Relaxed surfaces of SiTiSe (P4/nmm)

Miller indices refer to the conventional cell with roughly a = 3.5 Å, c = 8.0 Å. A slab's termination, or an adsorbate's site, needn't be the most stable one. Unless it was free, the lattice is the bulk crystal's, which may come from another functional.

A (001) slab (4 Se, 4 Si and 4 Ti atoms), relaxed in r2SCAN+rVV10:
12
Lattice="3.4681 0 0 0 3.4681 0 0 0 28.7884" pbc="T T F"
Se 2.601 2.601 7.25
Ti 0.867 0.867 8.324
Si 2.601 0.867 10.335
Si 0.867 2.601 10.335
Ti 2.601 2.601 12.361
Se 0.867 0.867 13.331
Se 2.601 2.601 15.457
Ti 0.867 0.867 16.427
Si 2.601 0.867 18.453
Si 0.867 2.601 18.453
Ti 2.601 2.601 20.464
Se 0.867 0.867 21.539

A (111) slab (10 Se, 10 Si and 10 Ti atoms), relaxed in r2SCAN+rVV10:
30
Lattice="4.9046 0 0 2.4523 8.466 0 0 0 25.2657" pbc="T T F"
Se 2.452 2.341 7.376
Ti 4.905 1.62 7.688
Si 3.682 7.784 7.891
Si 6.127 7.784 7.891
Se 4.905 4.57 8.101
Ti 2.452 5.438 8.598
Ti 2.452 0.917 9.752
Se 4.905 1.872 10.094
Si 3.677 7.071 10.246
Si 6.132 7.071 10.246
Se 2.452 3.809 10.543
Ti 4.905 4.733 10.834
Ti 4.905 0.161 12.093
Se 2.452 1.102 12.33
Si 3.681 6.335 12.633
Si 6.128 6.335 12.633
Se 4.905 3.101 12.936
Ti 2.452 4.043 13.172
Ti 4.905 7.937 14.432
Se 4.905 0.395 14.723
Si 3.677 5.599 15.019
Si 6.132 5.599 15.019
Se 2.452 2.332 15.171
Ti 4.905 3.287 15.513
Ti 2.452 7.232 16.668
Se 4.905 8.1 17.165
Si 3.682 4.886 17.375
Si 6.127 4.886 17.375
Ti 2.452 2.584 17.578
Se 4.905 1.863 17.89

A (102) slab (10 Se, 10 Si and 10 Ti atoms), relaxed in r2SCAN+rVV10:
30
Lattice="3.4681 0 0 0 10.6662 0 0 0 26.5559" pbc="T T F"
Se 2.601 1.654 7.054
Si 2.601 10.022 7.343
Ti 2.601 7.443 7.674
Se 0.867 5.573 7.85
Si 0.867 9.096 8.739
Ti 0.867 0.927 8.837
Ti 2.601 5.327 9.984
Si 2.601 7.95 10.115
Se 0.867 3.388 10.422
Se 2.601 0.689 10.7
Si 0.867 6.779 11.37
Ti 0.867 9.467 11.416
Ti 2.601 2.937 12.523
Si 2.601 5.612 12.649
Se 0.867 1.061 13.232
Se 2.601 8.995 13.324
Si 0.867 4.445 13.907
Ti 0.867 7.119 14.033
Ti 2.601 0.589 15.14
Si 2.601 3.278 15.186
Se 0.867 9.367 15.856
Se 2.601 6.668 16.134
Si 0.867 2.106 16.44
Ti 0.867 4.729 16.572
Ti 2.601 9.129 17.719
Si 2.601 0.96 17.817
Se 2.601 4.484 18.706
Ti 0.867 2.613 18.882
Si 0.867 0.034 19.213
Se 0.867 8.402 19.502

A (113) slab (12 Se, 12 Si and 12 Ti atoms), relaxed in r2SCAN+rVV10:
36
Lattice="4.9046 0 0 2.4523 10.9445 0 0 0 25.9858" pbc="T T F"
Se 4.905 3.052 7.417
Ti 2.452 3.684 8.187
Si 3.685 6.045 8.47
Si 6.125 6.045 8.47
Se 2.452 1.324 9.124
Se 4.905 8.853 9.103
Ti 2.452 8.2 9.183
Ti 4.905 2.117 9.813
Si 1.234 4.443 10.335
Si 3.671 4.443 10.335
Se 2.452 10.629 10.787
Ti 4.905 6.712 10.854
Se 2.452 7.421 11.489
Ti 2.452 0.419 11.573
Si 1.227 2.733 12.116
Si 3.677 2.733 12.116
Se 4.905 8.96 12.638
Ti 2.452 5.042 12.656
Se 4.905 5.741 13.348
Ti 2.452 9.659 13.33
Si 1.225 1.024 13.87
Si 3.68 1.024 13.87
Ti 4.905 3.337 14.413
Se 2.452 7.28 14.497
Ti 4.905 7.989 15.132
Se 2.452 4.072 15.198
Si 3.671 10.258 15.651
Si 6.139 10.258 15.651
Ti 2.452 1.639 16.172
Ti 2.452 6.501 16.803
Se 4.905 2.432 16.862
Se 4.905 5.848 16.883
Si 3.685 8.656 17.516
Si 6.125 8.656 17.516
Ti 4.905 0.072 17.799
Se 2.452 0.704 18.569

A (203) slab (16 Se, 16 Si and 16 Ti atoms), relaxed in r2SCAN+rVV10:
48
Lattice="3.4681 0 0 0 19.2583 0 0 0 26.3736" pbc="T T F"
Si 2.601 19.05 7.29
Se 2.601 3.385 7.553
Ti 2.601 16.505 7.869
Se 2.601 10.221 8.277
Se 0.867 14.633 8.333
Ti 0.867 1.656 8.497
Si 2.601 7.972 8.819
Si 0.867 18.223 8.755
Ti 2.601 5.434 9.386
Ti 0.867 9.73 10.126
Se 0.867 3.82 10.239
Si 2.601 17.159 10.254
Si 0.867 7.24 10.361
Ti 2.601 14.477 10.439
Se 2.601 1.291 10.457
Se 0.867 12.55 11.177
Ti 0.867 18.792 11.383
Si 0.867 16.101 11.608
Si 2.601 6.331 11.904
Se 2.601 9.786 11.994
Ti 2.601 3.682 12.206
Ti 0.867 8.021 13.039
Si 2.601 15.076 13.023
Se 0.867 1.905 13.05
Ti 2.601 12.435 13.335
Se 2.601 18.552 13.324
Si 0.867 5.38 13.35
Ti 0.867 16.774 14.167
Se 0.867 10.671 14.38
Si 0.867 14.125 14.469
Si 2.601 4.356 14.765
Ti 2.601 1.664 14.991
Se 2.601 7.906 15.197
Ti 0.867 5.979 15.935
Se 0.867 19.165 15.917
Si 2.601 13.216 16.013
Si 0.867 3.298 16.119
Se 2.601 16.637 16.135
Ti 2.601 10.727 16.248
Ti 0.867 15.022 16.987
Si 2.601 2.234 17.619
Si 0.867 12.485 17.555
Ti 2.601 18.8 17.877
Se 2.601 5.823 18.04
Se 0.867 10.236 18.097
Ti 0.867 3.952 18.505
Se 0.867 17.072 18.821
Si 0.867 1.406 19.083

A (112) slab (10 Se, 10 Si and 10 Ti atoms), relaxed in r2SCAN+rVV10:
30
Lattice="4.9046 0 0 0 9.4717 0 0 0 24.0931" pbc="T T F"
Se 0 3.901 7.327
Si 1.217 6.989 7.844
Si 3.688 6.989 7.844
Se 0 0.437 7.975
Ti 2.452 4.618 7.986
Ti 2.452 9.237 8.149
Se 2.452 2.45 9.315
Ti 0 3.334 9.89
Si 1.231 5.736 9.972
Si 3.673 5.736 9.972
Ti 0 8.077 10.058
Se 2.452 8.898 10.555
Se 0 1.179 11.417
Ti 2.452 2.016 11.957
Si 1.223 4.392 12.047
Si 3.681 4.392 12.047
Ti 2.452 6.769 12.136
Se 0 7.606 12.676
Se 2.452 9.359 13.538
Ti 0 0.708 14.035
Si 1.231 3.049 14.121
Si 3.673 3.049 14.121
Ti 0 5.451 14.203
Se 2.452 6.334 14.778
Ti 2.452 9.019 15.944
Ti 2.452 4.167 16.107
Se 0 8.348 16.118
Si 1.217 1.796 16.249
Si 3.688 1.796 16.249
Se 0 4.884 16.766

A (210) slab (14 Se, 14 Si and 14 Ti atoms), relaxed in r2SCAN+rVV10:
42
Lattice="7.7548 0 0 0 8.103 0 0 0 24.7813" pbc="T T F"
Se 1.308 2.089 6.803
Se 6.356 4.872 7.16
Si 1.97 7.995 7.355
Ti 6.686 2.376 7.822
Si 4.258 0.158 8.067
Ti 0.398 6.054 8.34
Se 2.681 5.086 8.719
Si 6.605 8.083 8.806
Ti 2.664 2.085 8.994
Se 5.045 3.059 9.647
Ti 5.032 6.044 9.603
Si 1.166 0.062 9.695
Si 3.511 0.014 10.391
Se 7.371 5.056 10.481
Ti 7.319 2.036 10.553
Se 1.91 3.025 11.213
Ti 1.955 6.06 11.207
Si 5.812 8.081 11.207
Se 4.276 5.09 11.927
Ti 4.274 2.051 12.002
Si 0.373 8.091 12.029
Si 2.729 0.012 12.752
Ti 6.582 6.052 12.78
Se 6.581 3.013 12.854
Si 5.045 0.022 13.574
Ti 1.147 2.043 13.574
Se 1.192 5.078 13.569
Ti 3.537 6.067 14.228
Se 3.486 3.047 14.301
Si 7.346 8.089 14.39
Se 5.812 5.044 15.134
Si 1.936 8.041 15.086
Ti 5.825 2.059 15.179
Ti 0.438 6.018 15.787
Si 4.251 0.02 15.975
Se 0.421 3.017 16.062
Ti 2.704 2.05 16.441
Si 6.599 7.945 16.714
Ti 4.171 5.727 16.959
Si 1.132 0.108 17.426
Se 4.5 3.231 17.621
Se 1.794 6.014 17.979

A (110) slab (20 Se, 20 Si and 20 Ti atoms), relaxed in r2SCAN+rVV10:
60
Lattice="8.103 0 0 0 9.8092 0 0 0 26.9615" pbc="T T F"
Si 7.937 1.16 7.467
Si 7.93 3.739 7.454
Se 5.615 2.452 8.142
Se 2.813 0.021 8.344
Se 2.814 4.885 8.349
Se 5.212 7.358 8.365
Ti 1.824 2.453 8.654
Ti 6.044 4.936 8.761
Ti 2.207 7.359 8.841
Ti 6.047 9.778 8.762
Si 0.018 6.158 9.71
Si 0.019 8.56 9.723
Si 8.066 3.704 9.849
Si 8.07 1.204 9.864
Se 3.029 2.452 10.919
Ti 2.037 0.014 11.019
Se 5.055 0.004 11.036
Ti 2.042 4.89 11.019
Se 5.054 4.902 11.04
Ti 6.068 7.359 11.029
Ti 6.054 2.452 11.055
Se 3.069 7.357 11.083
Si 8.099 6.136 12.2
Si 0.001 8.579 12.227
Si 0.004 1.224 12.295
Si 8.102 3.682 12.268
Se 2.983 0.003 13.469
Ti 6.084 0.003 13.466
Ti 2.039 2.456 13.464
Se 5.088 2.454 13.486
Se 3.016 4.903 13.476
Ti 6.064 4.901 13.497
Ti 2.019 7.354 13.496
Se 5.12 7.354 13.492
Si 0.001 3.675 14.693
Si 8.099 6.133 14.666
Si -0.001 8.587 14.734
Si 0.004 1.221 14.761
Se 5.034 0 15.878
Se 3.049 2.455 15.921
Ti 6.061 2.466 15.943
Ti 2.049 4.904 15.906
Ti 6.066 7.343 15.943
Se 3.048 7.353 15.926
Ti 2.035 9.807 15.933
Se 5.074 4.905 16.042
Si 0.037 3.653 17.112
Si 0.033 6.152 17.098
Si 8.084 8.606 17.238
Si 8.085 1.199 17.251
Ti 5.896 9.807 18.121
Ti 2.059 2.421 18.2
Ti 2.056 7.388 18.2
Ti 6.279 4.904 18.308
Se 2.891 -0.001 18.597
Se 5.289 2.472 18.613
Se 5.29 7.336 18.617
Se 2.488 4.905 18.82
Si 0.173 3.618 19.508
Si 0.166 6.197 19.494
